Relaxed structures from a DFT study of these cases:
- an O vacancy with added H near the interface of amorphous Al2O3 on amorphous InGaZnO4
- an O vacancy near the interface of amorphous Al2O3 on amorphous InGaZnO4

They can include metastable forms and reference structures, such as a clean host or a free molecule. Learned potentials proposed many of the starting structures, and made any amorphous part.

A periodic cell (Al52Ga20HIn20O157Zn20, charge +3), relaxed in HSE06:
270
Lattice="11 0 0 0 11 0 0 0 25.6374" pbc="T T T"
O 7.555 9.474 0.235
O 0.242 9.923 0.234
Ga 8.29 3.764 0.288
In 2.584 3.976 0.486
O 5.658 7.2 0.592
Zn 6.913 0.244 0.668
Zn 3.517 0.578 0.675
Ga 5.679 5.329 1.037
O 8.983 5.339 1.047
In 9.392 9.095 1.034
In 10.951 6.153 1.143
In 3.566 7.54 1.057
O 1.389 7.732 1.125
O 5.838 3.255 1.16
O 3.83 5.41 1.323
O 9.07 2.699 1.605
Zn 10.98 2.919 1.605
O 3.312 9.86 1.611
O 0.388 0.986 1.726
O 3.051 2.242 1.653
Zn 1.437 9.672 1.816
O 0.907 4.498 2.207
O 5.809 0.32 2.359
Ga 5.771 2.149 2.549
O 9.64 7.566 2.512
O 8.768 10.61 2.463
O 6.379 5.628 2.823
Zn 8.432 5.84 2.871
Ga 10.333 0.338 3.052
O 4.292 7.763 3.06
Ga 2.828 2.072 3.447
Zn 8.825 2.914 3.491
O 0.375 9.773 3.485
In 4.246 9.943 3.474
O 1.036 6.762 3.73
O 7.122 2.131 3.815
O 4.583 2.737 3.87
Zn 4.951 4.753 3.89
Ga 10.721 8.026 3.939
Ga 1.339 4.925 3.971
In 7.34 10.97 4.093
O 2.916 0.429 4.211
O 9.305 4.599 4.235
Zn 2.857 7.181 4.222
In 6.01 7.403 4.234
O 1.669 3.066 4.433
O 10.109 1.513 4.463
O 5.977 9.469 4.49
O 3.199 5.256 4.572
O 7.891 6.991 4.946
Zn 1.575 10.237 4.999
O 2.933 8.886 5.106
Ga 5.73 2.504 5.443
O 6.131 4.323 5.478
O 8.703 10.123 5.46
Zn 0.136 3.043 5.676
O 10.622 8.206 5.747
O 0.85 4.971 5.91
In 8.213 5.107 5.872
O 6.679 1.05 5.991
O 5.084 6.919 6.098
In 9.769 0.578 6.392
In 2.805 4.125 6.369
In 8.625 8.285 6.496
O 4.171 2.413 6.585
Zn 0.254 6.611 6.686
O 0.831 10.83 6.725
In 3.879 8.364 6.866
Zn 2.761 1.019 7.04
O 9.809 2.622 7.058
O 1.547 2.659 7.298
Zn 5.619 5.435 7.272
O 9.345 6.382 7.336
O 4.193 10.462 7.252
O 1.733 7.756 7.59
In 6.384 10.859 7.601
O 7.416 4.466 7.692
O 7.101 8.893 7.796
Ga 0.842 9.368 7.871
O 8.473 0.486 8.1
O 4.007 4.572 8.055
In 8.05 2.59 8.313
Ga 4.436 2.75 8.522
O 6.099 1.926 8.708
O 10.189 9.142 8.697
In 0.196 3.063 8.815
Zn 8.43 5.623 8.939
O 4.209 8.363 8.974
O 3.35 1.224 9.091
Ga 3.902 10.28 9.12
O 6.038 6.167 9.226
O 2.009 9.851 9.317
Zn 2.317 7.704 9.526
O 9.32 3.818 9.593
In 6.309 8.212 9.589
O 10.972 1.234 9.788
O 5.697 10.377 9.762
In 9.421 10.911 9.869
Zn 1.707 0.592 10.108
Ga 4.778 5.335 10.242
O 8.396 7.119 10.243
Ga 10.057 7.963 10.176
O 4.492 3.501 10.356
O 1.361 3.873 10.421
O 0.602 7.051 10.441
Zn 6.162 1.169 10.543
O 8.103 1.336 10.682
O 3.284 6.444 10.701
Ga 2.913 3.117 11.211
O 9.827 9.451 11.34
In 8.886 2.99 11.518
O 2.423 1.418 11.723
H 0.349 3.258 11.675
In 1.51 5.652 11.711
O 3.386 9.299 11.915
O 5.484 5.904 11.973
Zn 7.559 6.367 11.957
Ga 4.295 7.497 11.988
O 5.924 8.476 11.992
O 5.296 1.162 12.249
O 10.735 3.016 12.408
Zn 5.006 10.286 12.412
O 8.195 4.629 12.46
O 2.857 4.249 12.638
Ga 9.8 8.912 13.092
O 8.303 7.789 13.238
Ga 1.675 1.207 13.296
Zn 4.501 4.837 13.417
O 3.224 7.189 13.44
O 0.514 8.134 13.42
Ga 2.27 8.943 13.357
O 0.375 5.432 13.476
Ga 6.06 1.899 13.704
O 7.947 2.045 13.677
Ga 6.693 8.438 13.826
O 5.995 3.711 13.95
O 1.513 10.595 13.963
Al 0.024 3.832 14.127
Al 7.792 4.051 14.08
O 6.24 10.184 14.132
O 0.981 2.357 14.397
O 9.572 10.025 14.544
Al 0.535 6.775 14.597
O 9.41 3.672 14.892
O 7.47 5.548 15.044
In 9.203 1.068 15.066
O 3.086 9.082 15.095
O 5.732 7.567 15.229
O 4.17 5.607 15.335
Al 3.619 7.378 15.319
O 5.362 1.432 15.396
O 1.937 6.601 15.593
O 10.144 7.158 15.579
O 3.081 3.313 15.841
Al 1.979 10.277 15.791
Al 6.13 10.88 15.752
Al 5.854 5.681 15.871
O 0.656 4.186 15.976
Al 9.84 8.928 15.976
Al 2.467 4.956 16.078
Al 8.571 6.467 16.138
Al 1.42 2.448 16.169
O 7.775 0.218 16.328
O 2.25 0.911 16.297
O 8.19 8.278 16.319
O 0.433 9.58 16.419
O 10.54 1.827 16.516
Al 4.614 2.716 16.461
Al 9.822 3.532 16.725
O 5.768 4.072 16.791
O 5.467 9.679 16.823
Al 6.537 8.223 16.958
O 8.919 5.066 17.197
O 8.079 2.706 17.251
O 6.738 6.397 17.338
O 3.9 7.552 17.281
O 2.689 10.053 17.65
Al 7.301 4.221 17.657
O 2.473 5.147 17.839
Al 7.858 1.082 17.887
Al 4.148 9.19 17.882
O 4.276 1.873 17.952
O 1.535 2.537 18.061
Al 2.62 0.976 18.178
Al 0.933 9.511 18.157
Al 2.711 6.788 18.386
O 10.322 3.464 18.519
O 1.358 7.867 18.57
O 6.432 0.467 18.68
Al 10.879 1.739 18.7
Al 1.155 4.252 18.716
O 6.748 8.463 18.724
O 10.199 9.049 18.67
O 0.886 0.176 18.827
O 9.322 0.76 18.792
O 0.111 5.685 18.93
Al 7.206 6.752 19.169
O 7.47 4.681 19.34
Al 9.449 4.998 19.265
O 8.94 6.777 19.313
Al 10.687 7.38 19.321
Al 5.073 1.435 19.521
O 4.527 9.261 19.638
Al 9.455 10.254 19.719
Al 6.347 9.904 19.842
O 3.321 0.78 19.893
O 3.457 6.674 19.976
O 5.939 6.33 20.327
O 1.894 4.198 20.377
O 0.463 1.894 20.454
O 5.966 2.744 20.459
O 7.96 10.154 20.539
Al 0.964 0.172 20.746
Al 6.13 4.57 20.805
Al 4.845 7.698 20.776
O 2.003 9.701 20.829
O 5.537 0.286 20.914
O 9.761 4.668 20.981
O 0.077 7.425 21.041
Al 3.717 10.35 20.998
Al 2.947 5.435 21.112
O 10.42 10.385 21.124
O 6.206 8.724 21.449
Al 1.296 2.963 21.517
O 4.378 4.528 21.651
Al 6.587 1.614 21.831
Al 1.621 8.148 21.794
Al 0.052 5.744 21.86
O 3.606 8.303 21.985
O 1.83 6.278 22.178
Al 7.569 9.589 22.169
O 8.238 2.326 22.255
O 7.164 4.838 22.302
Al 8.835 4.171 22.413
O 0.994 0.46 22.542
O 2.69 2.428 22.517
O 0.465 3.982 22.653
O 3.835 10.906 22.781
Al 4.14 3.329 22.929
Al 10.586 10.239 22.901
O 6.981 0.089 23.02
O 9.048 9.065 23.007
O 5.587 2.339 23.137
O 9.778 5.912 23.123
Al 2.454 0.836 23.326
O 0.748 8.855 23.282
O 5.02 6.486 23.501
Al 4.139 7.953 23.621
Al 6.555 5.777 23.688
Al 5.332 10.864 23.744
Al 9.275 7.449 23.772
Al 8.683 1.714 23.872
O 9.98 0.532 24.187
O 9.3 3.53 24.192
O 7.567 7.172 24.177
O 5.363 9.15 24.23
Al 0.083 3.944 24.336
O 4.064 3.487 24.686
O 2.825 8.071 24.758
O 2.117 0.537 24.98
Al 5.708 2.647 25.024
Al 1.034 8.408 25.015
O 6.678 4.632 25.081
O 5.181 0.82 25.249
O 7.489 1.964 25.182
O 0.999 5.136 25.23
O 10.264 7.667 25.232
Al 6.549 8.236 25.174
O 0.558 2.582 25.334
Al 0.413 0.759 25.497

A periodic cell (Al52Ga20HIn20O157Zn20, charge +1), relaxed in HSE06:
270
Lattice="11 0 0 0 11 0 0 0 25.6374" pbc="T T T"
O 7.585 9.476 0.206
O 0.28 9.925 0.223
Ga 8.309 3.78 0.303
In 2.596 3.965 0.457
O 5.694 7.188 0.621
Zn 6.964 0.249 0.698
Zn 3.569 0.574 0.692
In 9.416 9.11 1.032
Ga 5.683 5.307 1.058
O 8.966 5.362 1.072
In 3.573 7.524 1.076
O 1.396 7.731 1.12
O 5.857 3.25 1.16
In 10.944 6.165 1.153
O 3.833 5.399 1.28
O 3.019 2.245 1.625
O 9.088 2.717 1.609
Zn 10.998 2.913 1.614
O 3.329 9.837 1.586
O 0.378 0.982 1.723
Zn 1.452 9.671 1.835
O 0.884 4.516 2.191
O 5.792 0.348 2.315
O 8.756 10.634 2.418
O 9.615 7.576 2.507
Ga 5.792 2.165 2.577
O 6.34 5.585 2.86
Zn 8.402 5.851 2.915
Ga 10.314 0.345 3.062
O 4.206 7.71 3.084
Ga 2.771 2.084 3.424
Zn 8.816 2.914 3.504
O 0.351 9.771 3.47
In 4.211 9.921 3.481
O 1 6.775 3.726
O 7.137 2.115 3.835
O 4.531 2.742 3.831
Ga 10.679 8.034 3.949
Zn 4.907 4.734 3.96
Ga 1.289 4.929 3.962
O 2.836 0.404 4.093
In 7.286 10.948 4.065
O 9.236 4.602 4.273
Zn 2.805 7.191 4.313
In 5.934 7.348 4.272
O 5.988 9.38 4.31
O 1.575 3.059 4.392
O 10.064 1.501 4.475
O 3.133 5.248 4.579
O 7.812 6.97 4.998
Zn 1.545 10.255 5.009
O 2.933 8.922 5.148
O 8.637 10.125 5.445
Ga 5.534 2.45 5.476
O 6.054 4.238 5.548
O 6.146 0.779 5.734
Zn 0.017 3.039 5.678
O 10.557 8.216 5.737
O 0.754 4.978 5.88
In 8.114 5.081 5.919
O 4.953 6.918 6.131
In 9.641 0.578 6.449
In 2.651 4.16 6.387
O 3.915 2.432 6.518
In 8.548 8.324 6.567
Zn 0.181 6.624 6.694
O 0.722 10.832 6.702
In 3.807 8.4 6.976
Zn 2.527 1.03 7.12
O 9.647 2.622 7.055
O 1.355 2.622 7.268
O 9.29 6.379 7.29
Zn 5.544 5.536 7.408
O 3.871 10.546 7.416
O 1.69 7.758 7.589
In 6.114 10.927 7.581
O 6.796 8.916 7.702
O 7.322 4.569 7.8
Ga 0.718 9.338 7.821
O 8.179 0.55 7.988
O 3.88 4.617 8.034
O 5.898 1.946 8.394
In 7.912 2.651 8.416
Ga 4.285 2.811 8.408
O 10.019 9.015 8.451
In 0.07 2.824 8.868
Zn 8.559 5.628 8.944
O 4.045 8.447 9.078
O 3.167 1.456 9.26
O 5.823 6.27 9.335
Ga 3.555 10.366 9.297
O 1.695 9.913 9.377
O 9.396 3.927 9.577
Zn 2.249 7.663 9.582
In 6.285 8.313 9.657
O 5.309 10.597 9.938
O 10.259 1.234 10.027
In 8.459 10.807 10.003
Ga 10.014 8.089 10.062
O 1.495 3.775 10.161
O 8.431 7.116 10.232
O 4.505 3.392 10.314
Ga 4.662 5.25 10.307
O 0.456 6.973 10.294
Zn 5.695 1.583 10.512
O 7.606 1.855 10.457
Zn 0.601 10.941 10.654
Ga 2.78 2.573 10.831
O 3.076 6.272 10.78
O 10.279 9.501 11.321
In 9.01 2.917 11.425
In 1.193 5.39 11.397
O 1.664 1.236 11.598
O 3.39 9.148 11.796
H 0.412 2.526 12.042
Zn 8.013 6.371 11.981
O 5.89 8.299 12.047
Zn 5.073 10.182 11.978
O 5.195 5.649 12.084
Ga 4.217 7.296 12.062
O 5.212 1.049 12.34
O 10.823 3.243 12.352
O 8.33 4.592 12.45
O 3.073 3.06 12.708
Ga 10.006 8.942 13.041
O 8.453 7.87 13.178
Ga 2.191 1.491 13.339
Zn 4.474 4.306 13.312
O 0.679 5.384 13.437
Ga 2.463 9.047 13.389
O 0.706 8.232 13.461
O 8.129 1.942 13.592
O 3.215 7.23 13.558
Ga 6.227 1.679 13.687
Ga 6.767 8.452 13.76
O 6.135 3.521 13.935
Al 7.884 3.968 14.037
O 2.028 10.791 13.985
Al 0.129 3.811 14.14
O 6.518 10.206 14.141
O 0.866 2.196 14.399
Al 0.804 6.797 14.508
O 9.753 10.02 14.515
O 9.497 3.656 14.902
In 9.444 1.051 15.005
O 7.576 5.5 14.991
O 5.886 7.536 15.215
O 3.252 9.067 15.188
O 4.244 5.563 15.302
Al 3.704 7.344 15.344
O 5.512 1.359 15.434
O 10.311 7.118 15.421
O 2.035 6.589 15.704
O 3.171 3.263 15.775
Al 5.938 5.663 15.786
Al 2.172 10.321 15.78
Al 6.343 10.838 15.764
O 0.778 4.17 15.935
Al 10.015 8.882 15.9
Al 8.758 6.423 15.999
Al 2.595 4.924 16.082
Al 1.454 2.43 16.155
O 7.981 0.249 16.325
O 8.372 8.197 16.313
O 2.329 0.938 16.367
Al 4.729 2.676 16.414
O 0.588 9.585 16.379
O 10.619 1.837 16.604
Al 9.86 3.521 16.748
O 5.856 4.052 16.728
O 5.641 9.637 16.814
Al 6.687 8.155 16.922
O 9.036 5.105 17.171
O 8.158 2.769 17.284
O 6.795 6.33 17.334
O 4.024 7.526 17.294
Al 7.362 4.314 17.615
O 2.827 10.072 17.671
Al 4.279 9.177 17.836
Al 7.979 1.121 17.868
O 4.374 1.905 17.945
O 2.585 5.115 17.851
O 1.622 2.562 18.074
Al 1.054 9.526 18.124
Al 2.718 1.008 18.188
Al 2.797 6.781 18.358
O 10.408 3.491 18.53
O 6.543 0.478 18.648
O 1.459 7.88 18.559
Al 10.969 1.751 18.678
Al 1.241 4.259 18.718
O 6.861 8.437 18.701
O 10.313 9.066 18.655
O 0.983 0.182 18.827
O 9.408 0.788 18.825
O 0.21 5.705 18.927
Al 7.297 6.732 19.161
O 7.554 4.709 19.326
Al 9.543 5.018 19.258
O 9.034 6.788 19.334
Al 10.783 7.4 19.309
Al 5.184 1.451 19.489
O 4.627 9.266 19.616
Al 9.545 10.259 19.701
Al 6.444 9.896 19.8
O 3.423 0.816 19.89
O 3.522 6.676 19.968
O 6.012 6.337 20.324
O 1.952 4.209 20.393
O 0.538 1.893 20.452
O 6.054 2.755 20.452
O 8.047 10.135 20.52
Al 1.038 0.172 20.74
Al 6.204 4.579 20.794
Al 4.912 7.706 20.756
O 2.106 9.722 20.839
O 5.632 0.292 20.882
O 9.834 4.676 20.977
O 0.171 7.437 21.033
Al 3.817 10.388 20.965
Al 3.014 5.446 21.109
O 10.5 10.373 21.118
O 6.273 8.726 21.441
Al 1.353 2.967 21.52
O 4.444 4.53 21.64
Al 6.651 1.619 21.829
Al 1.706 8.157 21.795
Al 0.121 5.756 21.857
O 3.673 8.269 21.989
O 1.897 6.272 22.189
Al 7.632 9.594 22.151
O 8.303 2.327 22.257
O 7.229 4.844 22.299
Al 8.901 4.18 22.407
O 1.057 0.461 22.541
O 2.75 2.427 22.511
O 0.51 3.976 22.659
O 3.911 10.913 22.76
Al 4.199 3.333 22.918
Al 10.65 10.242 22.896
O 7.029 0.082 23.01
O 9.104 9.067 22.997
O 5.653 2.357 23.127
O 9.832 5.927 23.108
Al 2.522 0.831 23.322
O 0.809 8.857 23.28
O 5.064 6.457 23.532
Al 4.179 7.92 23.631
Al 6.605 5.761 23.695
Al 5.389 10.838 23.749
Al 9.311 7.453 23.768
Al 8.735 1.727 23.882
O 10.031 0.54 24.177
O 9.338 3.546 24.198
O 7.606 7.163 24.18
O 5.397 9.126 24.233
Al 0.117 3.945 24.339
O 4.102 3.478 24.672
O 2.859 8.046 24.76
O 2.169 0.539 24.975
Al 5.748 2.64 25.023
Al 1.07 8.403 25.018
O 6.71 4.617 25.082
O 5.217 0.817 25.228
O 7.531 1.961 25.181
O 1.008 5.149 25.229
O 10.29 7.675 25.227
Al 6.58 8.216 25.189
O 0.599 2.584 25.333
Al 0.462 0.758 25.499

A periodic cell (Al52Ga20In20O158Zn20), relaxed in r2SCAN:
270
Lattice="11 0 0 0 11 0 0 0 25.6374" pbc="T T T"
O 7.583 9.483 0.222
O 0.288 9.918 0.242
Ga 8.304 3.756 0.317
In 2.577 3.95 0.495
Zn 6.947 0.253 0.677
Zn 3.558 0.541 0.68
O 5.716 7.189 0.664
Ga 5.698 5.301 1.082
O 8.972 5.333 1.099
In 3.584 7.514 1.08
O 1.396 7.72 1.133
In 9.419 9.089 1.057
O 5.853 3.227 1.177
In 10.954 6.144 1.173
O 3.843 5.388 1.312
O 3.085 2.204 1.64
O 9.087 2.667 1.612
Zn 10.991 2.892 1.644
O 3.353 9.808 1.588
O 0.411 0.97 1.744
Zn 1.475 9.642 1.846
O 0.934 4.471 2.183
O 5.827 0.284 2.344
O 9.649 7.542 2.54
O 8.805 10.595 2.47
Ga 5.809 2.114 2.577
O 6.397 5.551 2.871
Zn 8.45 5.811 2.962
Ga 10.378 0.3 3.097
O 4.301 7.694 3.091
Ga 2.846 2.023 3.437
Zn 8.86 2.874 3.516
O 0.409 9.724 3.5
In 4.283 9.875 3.484
O 1.058 6.715 3.708
O 7.171 2.079 3.825
O 4.6 2.676 3.891
Zn 4.993 4.688 3.983
Ga 1.341 4.871 3.975
Ga 10.739 7.978 3.978
O 2.908 0.351 4.141
In 7.388 10.916 4.137
O 9.352 4.551 4.264
Zn 2.879 7.117 4.279
In 6.036 7.317 4.299
O 1.634 3.002 4.365
O 10.11 1.464 4.495
O 6.037 9.382 4.453
O 3.208 5.184 4.566
O 7.93 6.892 5.013
Zn 1.612 10.188 5.04
O 2.966 8.832 5.132
Ga 5.708 2.413 5.512
O 6.173 4.22 5.537
O 8.772 10.062 5.494
Zn 0.119 2.952 5.664
O 10.655 8.119 5.778
O 6.577 0.88 5.941
O 0.847 4.905 5.897
In 8.277 4.984 5.973
O 5.054 6.82 6.127
In 2.787 4.043 6.384
In 9.77 0.546 6.505
O 4.131 2.322 6.589
In 8.669 8.237 6.609
Zn 0.285 6.529 6.743
O 0.829 10.745 6.729
In 3.876 8.289 6.945
O 9.708 2.634 7.027
Zn 2.726 0.927 7.11
O 1.483 2.524 7.179
O 4.134 10.393 7.316
Zn 5.642 5.389 7.377
O 9.403 6.294 7.396
O 1.74 7.675 7.611
In 6.343 10.819 7.676
O 7.42 4.433 7.803
O 7.026 8.806 7.8
Ga 0.805 9.287 7.893
O 3.988 4.507 8.031
O 8.423 0.412 8.156
In 8.074 2.555 8.52
O 6.062 1.879 8.643
Ga 4.396 2.712 8.557
O 10.104 9.035 8.608
In 0.237 3.047 8.803
Zn 8.531 5.514 9.036
O 3.314 1.167 9.119
O 4.185 8.32 9.055
Ga 3.861 10.215 9.226
O 5.918 6.109 9.266
O 1.939 9.758 9.346
O 10.935 1.105 9.515
O 9.433 3.808 9.649
Zn 2.243 7.593 9.581
In 6.298 8.143 9.66
O 5.685 10.39 9.814
O 1.688 3.893 10.007
In 9.341 10.937 10.013
Zn 1.63 0.515 10.111
Ga 9.98 7.898 10.127
O 8.309 7.068 10.226
Ga 4.686 5.281 10.336
O 4.532 3.415 10.381
O 0.478 6.914 10.371
Zn 6.094 1.271 10.553
O 8.048 1.519 10.587
O 3.195 6.402 10.763
Ga 2.876 3.001 11.192
O 9.756 9.364 11.294
In 1.2 5.32 11.598
O 2.173 1.392 11.694
In 9.186 2.85 11.728
O 3.39 9.362 11.81
O 5.434 5.925 12.011
Zn 7.526 6.281 11.97
Ga 4.224 7.507 11.965
O 5.9 8.48 11.954
O 5.21 1.22 12.235
O 10.959 3.669 12.259
O 8.119 4.538 12.391
Zn 5.009 10.323 12.377
O 2.837 4.23 12.534
O 10.112 1.054 12.74
Ga 0.932 1.263 13.031
Ga 9.802 8.942 13.098
O 8.308 7.751 13.211
Ga 2.296 9.123 13.309
Zn 4.353 4.893 13.427
O 0.552 8.28 13.404
O 3.264 7.362 13.5
O 0.591 5.613 13.637
Ga 5.929 2.035 13.68
O 7.785 2.181 13.75
Ga 6.697 8.438 13.763
O 1.535 10.752 13.9
O 5.874 3.839 14.014
Al 7.752 4.061 14.05
Al 0.067 3.993 14.051
O 6.257 10.193 14.056
O 0.989 2.506 14.336
Al 0.658 6.989 14.638
O 9.495 9.938 14.591
In 9.313 1.072 14.774
O 9.441 3.8 14.834
O 7.475 5.584 15.029
O 3.129 9.244 15.096
O 5.745 7.613 15.217
O 4.135 5.704 15.336
Al 3.656 7.517 15.317
O 5.323 1.452 15.371
O 10.218 7.243 15.603
Al 1.957 10.446 15.639
O 1.985 6.786 15.737
Al 6.191 10.932 15.661
O 3.08 3.409 15.829
Al 5.836 5.695 15.82
Al 8.655 6.495 16.039
Al 1.417 2.525 16.08
O 0.673 4.271 16.081
Al 2.46 5.058 16.079
Al 9.841 8.982 16.059
O 7.833 0.313 16.214
O 2.258 1.003 16.309
Al 4.605 2.765 16.408
O 8.197 8.249 16.355
O 0.48 9.673 16.369
O 10.54 1.875 16.471
Al 9.829 3.579 16.659
O 5.754 4.106 16.77
O 5.54 9.756 16.791
Al 6.523 8.224 16.929
O 8.081 2.81 17.234
O 8.935 5.149 17.187
O 3.97 7.671 17.29
O 6.655 6.396 17.363
Al 7.289 4.325 17.619
O 2.741 10.171 17.705
Al 7.905 1.154 17.769
Al 4.201 9.317 17.848
O 4.305 1.943 17.928
O 2.53 5.219 17.853
Al 2.644 1.061 18.145
O 1.547 2.588 18.061
Al 0.996 9.592 18.081
Al 2.743 6.884 18.332
O 10.323 3.519 18.495
O 6.492 0.538 18.645
Al 10.89 1.796 18.636
Al 1.161 4.313 18.635
O 1.382 7.955 18.562
O 10.194 9.102 18.558
O 6.753 8.508 18.711
O 0.876 0.214 18.832
O 9.327 0.818 18.756
O 0.124 5.756 18.888
Al 7.211 6.793 19.143
Al 9.465 5.053 19.211
O 7.476 4.745 19.329
O 8.948 6.84 19.33
Al 10.702 7.446 19.273
Al 5.127 1.522 19.471
O 4.56 9.352 19.635
Al 9.484 10.307 19.657
Al 6.389 9.976 19.79
O 3.344 0.9 19.891
O 3.466 6.748 19.947
O 1.881 4.253 20.344
O 5.957 6.395 20.347
O 0.45 1.926 20.448
O 5.998 2.809 20.456
O 7.998 10.181 20.515
Al 0.978 0.21 20.719
Al 4.851 7.77 20.743
Al 6.163 4.631 20.785
O 5.574 0.359 20.88
O 9.778 4.715 20.943
O 2.073 9.768 20.853
Al 3.764 10.483 20.947
O 0.114 7.485 21.003
Al 2.956 5.482 21.058
O 10.45 10.377 21.087
Al 1.303 3.008 21.477
O 6.207 8.782 21.464
O 4.385 4.58 21.635
Al 6.604 1.664 21.821
Al 0.064 5.79 21.813
Al 1.671 8.181 21.775
O 3.621 8.247 22.011
Al 7.596 9.62 22.141
O 1.833 6.287 22.159
O 8.273 2.345 22.254
O 7.197 4.861 22.302
Al 8.881 4.199 22.391
O 1.006 0.48 22.537
O 2.699 2.465 22.5
O 0.443 3.982 22.642
O 3.874 10.939 22.762
Al 4.15 3.378 22.917
Al 10.615 10.249 22.875
O 6.99 0.106 23.012
O 9.066 9.083 22.996
O 5.619 2.408 23.129
O 9.794 5.946 23.093
Al 2.476 0.863 23.31
O 0.773 8.865 23.279
O 5.033 6.439 23.612
Al 4.152 7.909 23.638
Al 6.588 5.76 23.713
Al 5.354 10.83 23.746
Al 9.286 7.468 23.767
Al 8.712 1.729 23.876
O 10.005 0.537 24.193
O 9.319 3.548 24.21
O 7.588 7.167 24.198
Al 0.105 3.943 24.336
O 5.367 9.125 24.256
O 4.065 3.482 24.686
O 2.836 8.048 24.769
O 2.155 0.542 24.97
Al 5.72 2.651 25.023
Al 1.052 8.399 25.016
O 6.701 4.608 25.1
O 5.202 0.816 25.23
O 7.509 1.956 25.184
O 0.999 5.158 25.219
O 10.273 7.669 25.234
Al 6.566 8.223 25.206
O 0.591 2.584 25.349
Al 0.45 0.75 25.508
